Relaxed structures from a DFT study of these cases:
- solid C5H10Ge (SMILES C#[C][Ge]([CH3])([CH3])[CH3]); molecular crystal, 6 formula units per primitive cell, hypothetical packing copied from the Si analogue
- gaseous C5H10Ge (SMILES C#[C][Ge]([CH3])([CH3])[CH3]); 6 formula units per primitive cell, hypothetical packing copied from the Si analogue

They can include metastable forms, forms that only their symmetry keeps from distorting, and reference structures, such as a clean host or a free molecule. Many lattices were held, and may come from another functional.

The crystal (C5H10Ge), relaxed in rev-vdW-DF2 with the lattice free:
{"group": "P2_1", "cell": {"a": 11.066, "b": 5.586, "c": 16.576, "beta": 91.81}, "sites": [["C", "2a", 0.1035, 0.0707, 0.9919], ["C", "2a", 0.1226, 0.9641, 0.689], ["C", "2a", 0.125, 0.5562, 0.4815], ["C", "2a", 0.1316, 0.5463, 0.8247], ["C", "2a", 0.1427, 0.9614, 0.3432], ["C", "2a", 0.1587, 0.5276, 0.1581], ["C", "2a", 0.1697, 0.9329, 0.0293], ["C", "2a", 0.3221, 0.5634, 0.6908], ["C", "2a", 0.3277, 0.9744, 0.499], ["C", "2a", 0.3415, 0.9519, 0.8253], ["C", "2a", 0.3435, 0.5679, 0.3689], ["C", "2a", 0.3675, 0.5282, 0.025], ["C", "2a", 0.3716, 0.9295, 0.1653], ["C", "2a", 0.3848, 0.4317, 0.6509], ["C", "2a", 0.4113, 0.4294, 0.3359], ["Ge", "2a", 0.2267, 0.7636, 0.7591], ["Ge", "2a", 0.2331, 0.7721, 0.4245], ["Ge", "2a", 0.2695, 0.7239, 0.0959], ["H", "2a", 0.0427, 0.0203, 0.722], ["H", "2a", 0.0428, 0.6539, 0.4976], ["H", "2a", 0.044, 0.1951, 0.961], ["H", "2a", 0.0581, 0.0256, 0.3689], ["H", "2a", 0.0643, 0.4527, 0.786], ["H", "2a", 0.0805, 0.6361, 0.175], ["H", "2a", 0.0849, 0.6488, 0.871], ["H", "2a", 0.0924, 0.8616, 0.6355], ["H", "2a", 0.0993, 0.4059, 0.4418], ["H", "2a", 0.1202, 0.8505, 0.2902], ["H", "2a", 0.1268, 0.3738, 0.1219], ["H", "2a", 0.171, 0.4876, 0.5366], ["H", "2a", 0.1723, 0.1237, 0.6698], ["H", "2a", 0.1914, 0.4135, 0.8544], ["H", "2a", 0.1967, 0.116, 0.3247], ["H", "2a", 0.2059, 0.4632, 0.2134], ["H", "2a", 0.2657, 0.0829, 0.5345], ["H", "2a", 0.2956, 0.0256, 0.8778], ["H", "2a", 0.3093, 0.4244, 0.983], ["H", "2a", 0.3173, 0.073, 0.1916], ["H", "2a", 0.3789, 0.0989, 0.7896], ["H", "2a", 0.3829, 0.8627, 0.5405], ["H", "2a", 0.3859, 0.0958, 0.4653], ["H", "2a", 0.4133, 0.8225, 0.2144], ["H", "2a", 0.4156, 0.8351, 0.8472], ["H", "2a", 0.422, 0.4031, 0.0622], ["H", "2a", 0.4284, 0.6434, 0.9911], ["H", "2a", 0.4411, 0.3131, 0.6175], ["H", "2a", 0.4434, 0.0094, 0.1296], ["H", "2a", 0.4726, 0.3053, 0.3089]]}

A free molecule (5 C, 1 Ge and 10 H atoms), relaxed in rev-vdW-DF2:
16
pbc="F F F"
H -2.594 1.789 2.685
H -1.707 -1.615 -1.017
H -0.379 -1.348 -2.184
H -1.642 -0.101 -1.962
H 1.769 1.851 0.032
H 0.597 2.131 -1.287
H 1.905 0.929 -1.495
H 1.784 -1.866 0.251
H 0.414 -2.123 1.37
H 1.65 -0.89 1.743
C -1.923 1.327 1.991
C -1.161 0.801 1.202
C -1.036 -0.86 -1.449
C 1.2 1.369 -0.775
C 1.082 -1.368 0.934
Ge 0.04 -0.028 -0.041
